Relaxed structures: amorphous Al66Mg29B5 oxynitride with 8% N

A learned potential made each cell by melting and quenching, and DFT then relaxed it at 0 K.

A cell of the glass, with its volume free (Al29B2Mg13N5O52), relaxed in r2SCAN+rVV10:
101
Lattice="10.4071 0 0 0 10.4071 0 0 0 10.4071" pbc="T T T"
O 7.366 2.092 0.041
O 3.139 0.09 0.057
O 0.487 2.397 0.108
B 5.279 7.734 0.111
Mg 4.475 3.555 0.341
O 9.044 7.131 0.271
O 0.533 5.081 0.359
Mg 2.002 8.923 0.414
Al 3.388 6.072 0.696
Al 4.741 0.266 0.813
Al 1.746 1.33 0.946
Mg 7.773 5.471 0.902
O 5.009 6.807 1.075
Al 7.989 8.212 1.058
Al 10.221 3.635 1.151
O 0.816 10.257 1.325
O 8.506 3.713 1.44
O 6.071 4.379 1.361
O 2.327 7.293 1.368
O 5.121 1.823 1.601
Al 6.762 2.792 1.612
O 3.34 4.602 1.629
O 8.289 9.564 2.112
O 7.535 6.984 2.288
O 4.531 9.879 2.352
O 2.505 1.583 2.632
Al 10.062 9.711 2.563
O 0.022 2.739 2.719
Mg 5.818 5.968 2.753
Al 1.685 7.365 3.002
N 0 7.985 3.004
Al 4.253 1.261 3.247
O 7.223 2.441 3.263
Al 8.801 3.351 3.317
Al 9.09 6.831 3.287
Mg 3.112 4.133 3.467
N 9.399 5.095 3.48
Al 1.14 1.81 3.813
Mg 7.192 8.656 3.757
Al 4.269 8.919 3.849
O 10.344 0.44 3.928
O 1.95 5.837 3.868
O 5.461 7.646 4.038
O 4.508 2.839 4.052
O 2.643 8.374 4.128
Al 0.583 4.874 4.358
O 6.377 4.914 4.408
Al 6.185 3.148 4.593
O 1.565 3.401 4.627
O 8.17 7.119 4.828
N 4.525 0.079 4.869
O 8.552 3.379 5.15
Al 8.451 5.236 5.254
O 7.502 9.787 5.282
O 1.76 1.031 5.52
Al 0.095 0.139 5.681
Mg 6.067 6.429 5.685
Mg 1.766 7.666 5.8
Al 6.112 0.2 5.93
O 10.213 5.371 5.853
Al 3.192 0.17 6.116
N 6.353 2.088 6.209
Mg 8.643 8.443 6.244
Mg 2.215 2.885 6.426
N 0.187 8.904 6.431
Al 8.218 2.347 6.532
O 9.579 1.253 6.636
O 7.531 5.468 6.742
O 3.849 3.952 6.854
O 2.04 6.138 7.09
O 4.763 6.655 7.09
O 2.775 9.156 7.108
Al 4.989 2.698 7.342
O 3.651 1.398 7.434
Al 0.577 5.203 7.367
O 5.789 9.702 7.464
Al 3.598 5.512 7.673
Mg 4.395 8.364 7.804
O 1.057 3.57 7.881
O 7.812 7.917 7.964
Al 1.088 9.177 7.976
O 8.476 2.953 8.161
Al 8.098 6.19 8.217
O 9.872 5.994 8.433
Mg 10.157 1.882 8.532
O 1.247 0.466 8.575
Al 6.944 9.233 8.744
O 5.51 3.143 8.938
Al 2.844 1.075 8.982
O 8.118 0.124 9.229
Al 7.205 3.494 9.188
O 1.043 8.07 9.363
O 7.403 5.193 9.468
O 3.308 5.305 9.465
Mg 1.786 3.931 9.711
O 4.298 8.186 9.722
B 7.193 0.839 9.92
O 5.963 0.205 9.988
Al 0.109 6.652 9.952
O 2.934 2.424 10.102
O 6.594 8.23 10.338

A cell of the glass, with its volume free (Al28B2Mg12N4O51), relaxed in r2SCAN+rVV10:
97
Lattice="10.1458 0 0 0 10.1458 0 0 0 10.1458" pbc="T T T"
Al 1.332 1.878 0.018
O 2.147 5.733 0.15
N 9.532 7.013 0.12
O 4.173 8.267 0.267
Al 0.454 5.542 0.441
Al 3.513 4.528 0.548
O 2.64 0.649 0.662
Al 6.362 2.005 0.741
Al 8.71 3.458 0.753
O 2.457 3.166 0.864
O 5.153 3.394 0.859
O 1.639 8.562 0.908
O 10.086 2.247 1.039
O 6.527 7.396 1.036
O 7.781 4.999 1.188
Al 8.152 6.727 1.331
Mg 2.885 7.207 1.606
Mg 3.819 1.946 1.71
Mg 5.922 5.059 1.791
Mg 5.386 9.028 1.83
O 7.676 2.441 1.874
O 0.111 4.692 1.961
O 3.902 5.446 2.128
O 5.653 0.961 2.182
Al 2.019 9.866 2.222
O 3.446 8.928 2.798
Mg 0.712 2.529 2.856
B 0.959 5.176 2.887
O 1.404 6.454 2.924
O 8.544 7.019 3.034
O 2.429 1.389 3.125
Al 7.133 1.402 3.156
O 0.656 9.592 3.321
Al 3.326 4.714 3.594
O 7.982 0.004 3.712
O 1.598 4.236 3.723
O 6.41 5.042 3.654
Mg 0.152 7.768 3.687
O 4.292 3.244 3.816
O 5.787 8.425 3.794
Al 7.912 5.784 4.128
Al 4.252 9.088 4.359
O 9.813 1.891 4.465
Al 9.775 0.102 4.623
Al 3.33 1.85 4.558
O 9.132 4.641 4.63
Al 7.336 8.69 4.646
Al 5.805 3.767 4.652
N 6.964 2.367 4.776
O 4.598 0.669 4.873
O 3.338 5.572 5.103
Al 8.71 3.034 5.203
O 9.069 8.652 5.17
Mg 1.329 5.337 5.641
O 7.562 6.82 5.554
Al 6.118 1.01 5.742
O 0.815 7.219 5.653
O 3.256 8.659 5.709
O 2.72 2.562 5.941
O 5.366 4.7 6.111
B 4.275 5.56 6.093
O 6.609 9.525 6.097
Al 9.254 7.239 6.334
O 0.711 10.083 6.299
Al 1.681 8.571 6.52
O 8.801 3.152 6.991
O 4.25 6.472 7.095
Mg 6.326 6.47 7.058
O 6.095 1.789 7.326
O 9.611 5.636 7.256
Mg 4.251 8.566 7.378
O 1.826 4.668 7.453
Al 2.554 3.005 7.572
Al 0.222 0.743 7.83
O 8.59 0.663 7.875
Al 0.077 3.983 7.901
O 8.779 7.896 7.901
Mg 7.406 9.27 7.914
Al 7.737 2.138 8.001
O 3.681 0.078 8.276
N 1.971 8.093 8.328
O 5.91 8.064 8.279
N 1.02 2.348 8.353
Al 4.802 1.364 8.531
O 4.061 2.991 8.531
Mg 2.736 6.201 8.453
O 7.063 5.673 8.635
Al 8.724 6.232 8.718
Mg 5.828 4.196 9.058
O 0.562 10.123 9.373
O 9.658 4.458 9.535
O 7.425 2.905 9.551
Al 0.522 8.367 9.618
O 4.612 5.622 9.701
Al 2.838 9.328 9.652
O 5.872 0.778 9.758
Al 5.486 7.212 9.753

A cell of the glass, with its volume free (Al28B2Mg12N4O51), relaxed in r2SCAN+rVV10:
97
Lattice="10.2015 0 0 0 10.2015 0 0 0 10.2015" pbc="T T T"
O 1.284 4.357 0.015
O 5.708 5.731 0.066
O 1.605 1.431 0.256
Mg 5.241 3.827 0.529
O 0.511 7.047 0.467
Al 1.883 5.946 0.571
Al 2.339 3.026 0.746
B 7.379 1.79 0.814
Al 7.253 5.582 0.915
O 4.455 8.25 1.007
Al 3.26 9.488 0.959
O 6.846 0.534 1.069
Mg 9.688 3.989 1.113
O 9.423 9.619 1.241
Mg 10.184 1.147 1.37
O 8.442 2.277 1.583
Al 0.327 8.384 1.635
O 7.908 7.032 1.705
O 3.677 3.781 1.85
O 3.863 0.633 2.019
O 1.811 9.324 1.952
O 0.91 2.926 2.104
O 6.674 4.365 2.094
Mg 7.814 9.054 2.136
Al 5.625 0.525 2.318
O 2.23 5.971 2.299
O 9.282 5.199 2.606
B 8.695 6.511 2.822
Al 3.709 5.254 2.897
O 9.957 7.487 3.055
O 6.03 1.985 3.164
Al 7.395 3.18 3.214
O 4.904 6.459 3.15
O 6.003 9.256 3.159
Al 2.448 0.253 3.347
Mg 4.272 2.713 3.361
Mg 0.72 5.739 3.539
Al 4.731 8.119 3.642
O 0.713 0.877 3.796
Al 0.459 2.676 3.761
O 7.997 6.704 4.088
O 3.272 9.05 4.111
O 8.547 9.455 4.115
O 8.925 2.726 4.166
O 3.049 1.66 4.381
O 3.873 4.361 4.407
Mg 6.298 5.893 4.557
O 1.189 3.953 4.728
O 6.884 3.867 4.903
Al 9.252 7.78 4.859
Al 9.761 0.177 4.974
Mg 6.865 9.223 5.091
O 0.238 6.433 5.324
O 5.461 7.818 5.265
Al 2.825 3.693 5.648
Mg 4.151 0.767 5.688
O 0.373 8.95 5.657
Mg 2.29 8.482 5.751
Al 8.373 2.955 5.925
O 6.029 0.515 5.955
Al 0.509 5.01 6.247
O 9.193 1.262 6.278
Al 5.843 3.832 6.376
O 8.114 8.225 6.431
O 4.281 2.885 6.547
O 5.615 5.524 6.556
O 3.147 7.067 6.791
Al 4.905 7.091 6.758
O 3.218 9.764 6.81
O 9.458 4.001 6.863
N 2.059 4.486 7.114
N 7.067 2.885 7.372
Al 6.398 1.178 7.519
Mg 9.925 8.224 7.488
O 2.052 1.827 7.884
Al 2.306 6.063 7.941
Al 9.159 0.826 8.028
Al 7.28 8.474 8.035
O 0.547 6.481 8.087
O 7.57 0.062 8.247
Al 3.693 2.358 8.184
Al 4.2 9.525 8.195
Mg 0.8 3.343 8.338
N 5.416 8.084 8.303
O 4.858 0.982 8.378
O 0.23 9.903 8.386
Al 1.657 0.501 8.949
Al 7.993 3.446 8.908
O 9.387 2.278 8.998
O 8.52 7.737 8.958
Al 9.506 6.421 9.439
O 2.929 9.563 9.444
O 3.097 6.394 9.541
O 3.71 3.151 9.695
N 8.528 4.93 9.88
Al 4.762 7.133 9.885
O 6.798 2.618 10.078

A cell of the glass, with its volume free (Al29B2Mg13N5O52), relaxed in r2SCAN+rVV10:
101
Lattice="10.3639 0 0 0 10.3639 0 0 0 10.3639" pbc="T T T"
Mg 7.463 1.391 0.045
O 8.106 5.304 0.126
Al 5.357 10.012 0.21
O 2.706 5.042 0.274
O 4.053 7.557 0.307
Mg 2.515 8.775 0.449
Mg 0.89 5.979 0.501
Al 9.694 10.135 0.51
Al 9.018 3.84 0.561
O 7.3 7.485 0.646
Al 4.158 2.037 0.741
B 7.117 6.104 0.655
O 5.724 1.297 0.766
O 2.199 2.414 0.945
O 5.999 5.579 1.228
O 0.04 4.469 1.382
O 1.364 7.537 1.432
O 8.294 10.259 1.523
O 7.92 2.876 1.581
O 0.786 10.055 1.59
Al 2.744 4.013 1.747
O 5.543 9.203 1.776
Mg 5.108 7.269 1.954
Al 1.532 1.25 2.185
N 4.289 3.211 2.232
Mg 6.177 3.942 2.295
Al 7.329 8.981 2.377
Al 0.533 8.455 2.606
O 0.104 2.088 2.799
O 9.181 8.125 2.831
Mg 8.526 1.322 2.884
O 3.026 0.828 3.127
Al 0.016 3.917 3.076
O 1.798 4.505 3.131
O 6.79 7.394 3.155
O 9.013 5.087 3.504
Al 8.372 6.727 3.523
Mg 4.853 9.631 3.611
Al 3.857 2.293 3.74
O 6.939 10.143 3.715
O 4.164 7.592 3.791
O 5.893 4.736 4.128
O 1.295 8.423 4.15
Mg 5.843 6.599 4.685
O 8.944 0.911 4.829
O 5.278 2.037 4.791
Al 2.695 7.497 4.763
Al 1.825 4.317 4.885
N 0.104 3.685 5.048
O 2.935 2.978 5.125
O 8.055 6.514 5.239
Al 7.518 10.356 5.347
Al 5.997 3.603 5.39
Al 9.001 4.839 5.414
O 2.383 5.864 5.512
Al 10.144 1.946 5.565
O 5.052 9.762 5.566
Mg 1.038 9.437 5.889
O 1.235 1.057 5.981
O 7.694 3.644 5.964
Al 5.047 0.992 6.25
O 2.671 8.396 6.26
O 7.433 8.887 6.321
O 6.778 1.102 6.637
Al 2.346 2.269 6.743
N 5.421 6.769 6.693
Al 8.55 7.438 6.675
Al 5.678 8.627 6.794
O 5.155 3.726 6.932
Mg 3.87 5.307 6.855
O 9.628 5.68 6.867
O 10.052 8.397 6.979
O 3.684 1.21 7.328
O 9.426 1.97 7.254
Al 7.748 2.418 7.266
O 2.201 3.956 7.434
Mg 1.182 5.706 7.422
B 6.174 6.455 7.865
Al 3.157 8.178 7.901
N 7.489 6.987 8.221
O 4.646 9.077 8.173
O 3.012 6.441 8.281
O 1.606 1.735 8.607
Al 0.311 8.271 8.639
Al 2.825 0.366 8.729
Al 5.543 3.685 8.663
Mg 9.02 5.518 8.722
Al 10.252 2.128 8.777
O 7.096 2.869 8.83
N 1.888 9.148 8.847
O 5.459 5.517 8.868
O 0.352 6.551 9.076
O 9.89 3.756 9.316
Mg 2.309 3.443 9.398
Al 7.681 8.333 9.513
O 4.237 3.053 9.603
O 6.808 9.831 9.583
O 9.401 8.838 9.73
Al 3.919 6.097 9.787
O 9.466 1.249 10.02
O 3.616 0.261 10.354

A cell of the glass, with its volume free (Al27B3Mg12N4O51), relaxed in r2SCAN+rVV10:
97
Lattice="10.2179 0 0 0 10.2179 0 0 0 10.2179" pbc="T T T"
O 0.519 6.538 0.013
N 4.646 2.269 0.131
B 5.473 3.473 0.074
Al 2.042 5.715 0.143
O 6.265 10.119 0.299
Mg 1.941 9.746 0.413
O 8.521 8.492 0.534
Al 4.636 0.446 0.641
O 1.815 1.431 0.571
Al 4.968 6.306 0.559
O 3.31 6.719 0.69
O 2.141 4.099 0.782
Al 0.928 2.819 1.005
O 6.654 6.751 0.965
O 8.719 0.999 1.091
N 5.078 4.48 1.123
Al 10.005 7.656 1.125
Al 3.609 3.253 1.33
Al 7.586 9.794 1.364
O 7.708 3.641 1.659
O 1.012 8.711 1.824
O 4.182 0.03 2.332
O 9.188 6.671 2.316
Al 8.669 2.308 2.442
O 0.005 3.092 2.404
Al 6.332 4.337 2.588
Al 7.445 7.065 2.555
O 3.22 2.673 2.884
N 6.818 8.811 2.917
Mg 9.163 4.902 3.175
O 7.689 1.081 3.391
Al 1.004 8.969 3.547
N 7.06 5.663 3.594
Al 5.038 9.201 3.594
Al 3.421 1.113 3.716
O 5.75 3.138 3.759
O 9.558 9.223 4.016
Al 7.91 9.698 4.094
O 8.469 3.264 4.155
O 2.093 10.208 4.187
Mg 3.982 3.751 4.416
Al 7.021 2.283 4.537
O 4.06 8.168 4.641
O 5.038 0.442 4.678
O 0.218 4.833 4.708
O 1.247 7.638 4.801
O 4.659 5.448 4.875
O 3.378 2.159 5.304
Al 6.399 5.754 5.295
Al 9.642 3.433 5.463
Al 1.031 6.064 5.572
O 0.288 1.956 5.832
Al 3.934 6.8 5.792
Mg 9.476 8.15 5.761
O 7.731 9.505 5.823
Mg 2.268 9.102 5.934
O 7.866 6.905 6.014
O 7.554 1.989 6.146
Al 1.967 1.875 6.299
O 2.545 5.443 6.255
Al 4.525 0.728 6.374
Mg 9.059 0.772 6.65
O 5.56 6.947 6.581
O 6.842 4.581 6.709
Al 6.739 8.32 6.753
O 0.314 9.425 6.838
O 10.195 6.591 6.925
O 2.838 0.486 7.01
O 9.32 4.096 7.101
Al 8.566 5.717 7.18
O 3.03 7.776 7.298
O 5.264 9.469 7.295
O 5.306 1.887 7.469
Al 6.824 2.883 7.529
O 2.137 3.211 7.503
B 2.761 4.733 7.556
O 4.063 4.544 7.991
Mg 5.709 5.526 8.049
B 0.428 9.776 8.176
Mg 1.194 7.219 8.319
O 7.469 8.69 8.322
Mg 0.531 3.867 8.352
Al 4.22 8.476 8.445
O 10.076 0.778 8.474
Mg 3.791 2.587 8.482
Mg 6.483 0.251 8.587
O 7.72 1.761 8.65
O 1.888 5.338 8.581
O 7.989 6.019 8.865
O 0.973 8.981 9.108
O 5.329 7.166 9.188
O 6.343 3.863 9.257
Al 7.341 7.54 9.646
Al 9.093 1.575 9.674
O 3.748 9.588 9.752
O 9.832 3.196 9.926
Mg 8.111 4.458 10.138

A cell of the glass, with its volume free (Al29B2Mg13N5O52), relaxed in r2SCAN+rVV10:
101
Lattice="10.6058 0 0 0 10.6058 0 0 0 10.6058" pbc="T T T"
Mg 6.765 8.601 0.047
O 10.349 9.938 0.098
Mg 1.005 5.854 0.371
Mg 4.45 2.329 0.541
N 2.555 9.839 0.488
O 7.612 6.915 0.575
O 1.403 1.799 0.659
O 3.59 4.017 0.729
O 7.747 4.431 0.686
Al 4.375 9.847 0.745
Al 1.129 8.815 0.811
O 9.093 1.872 0.857
Al 7.498 2.713 0.948
Al 0.011 2.858 0.975
Al 9.24 0.104 1.223
O 5.25 8.485 1.414
O 7.9 9.621 1.438
Al 2.36 0.681 1.641
Al 8.474 5.82 1.613
O 10.179 5.691 1.682
O 4.178 0.812 1.75
Al 3.575 4.619 2.376
O 0.903 8.287 2.422
O 2.069 5.49 2.498
O 5.02 5.641 2.463
O 6.955 2.606 2.618
O 0.153 3.227 2.736
Al 4.973 7.368 2.721
O 10.127 0.151 2.775
Al 0.452 5.004 3.049
Al 7.469 9.034 3.106
Mg 6.442 4.439 3.206
O 1.902 0.981 3.288
O 8.083 5.701 3.32
O 3.9 3.303 3.453
Al 0.228 1.658 3.63
Al 10.544 9.183 3.56
Mg 4.392 1.41 3.669
Mg 1.974 7.152 3.769
O 3.706 7.926 3.753
O 9.008 8.335 3.767
O 6.772 10.448 3.784
O 6.372 7.743 3.856
Al 7.203 1.506 4.02
O 8.921 1.783 4.44
Al 9.155 6.628 4.478
N 0.276 6.04 4.559
Mg 4.86 8.845 5.031
O 0.897 9.189 5.017
O 3.943 0.068 5.108
Mg 2.031 0.223 5.137
O 6.29 4.777 5.083
N 5.914 1.989 5.209
Mg 3.714 3.726 5.333
Al 6.653 6.487 5.28
N 0.428 1.536 5.472
B 9.624 1.47 5.6
O 2.799 5.382 5.666
N 8.299 6.552 6.098
Al 5.206 0.654 6.246
Al 6.306 3.435 6.236
Al 1.135 5.555 6.16
O 5.389 7.128 6.293
O 2.812 2.413 6.549
Mg 0.386 8.487 6.723
O 5.669 9.659 6.73
O 9.019 1.094 6.756
O 0.276 4.137 6.819
Al 1.066 2.537 6.894
O 4.867 4.003 7.066
Mg 4.061 5.886 7.086
O 7.787 3.092 7.22
Mg 9.02 4.699 7.221
O 1.198 6.825 7.409
B 8.147 1.75 7.572
Al 5.371 8.264 7.717
O 5.142 1.475 7.825
Al 8.17 7.265 7.806
Al 3.879 2.778 7.974
O 9.395 8.517 7.951
O 3.763 7.711 8.13
O 1.337 9.321 8.37
O 0.996 1.929 8.538
O 7.727 1.066 8.64
O 8.346 5.729 8.72
O 6.772 7.911 8.706
O 2.949 4.177 8.763
Al 2.136 7.541 8.803
Al 6.102 0.965 9.224
Al 10.403 8.96 9.242
Mg 1.998 0.353 9.346
O 3.37 1.872 9.55
O 5.474 5.402 9.595
Al 1.87 2.986 9.722
Al 3.833 5.16 9.999
Al 7.127 5.65 9.988
O 5.499 10.123 10.003
O 0.602 7.653 10.148
O 2.701 6.461 10.167
O 0.603 4.024 10.434
O 6.227 2.165 10.519
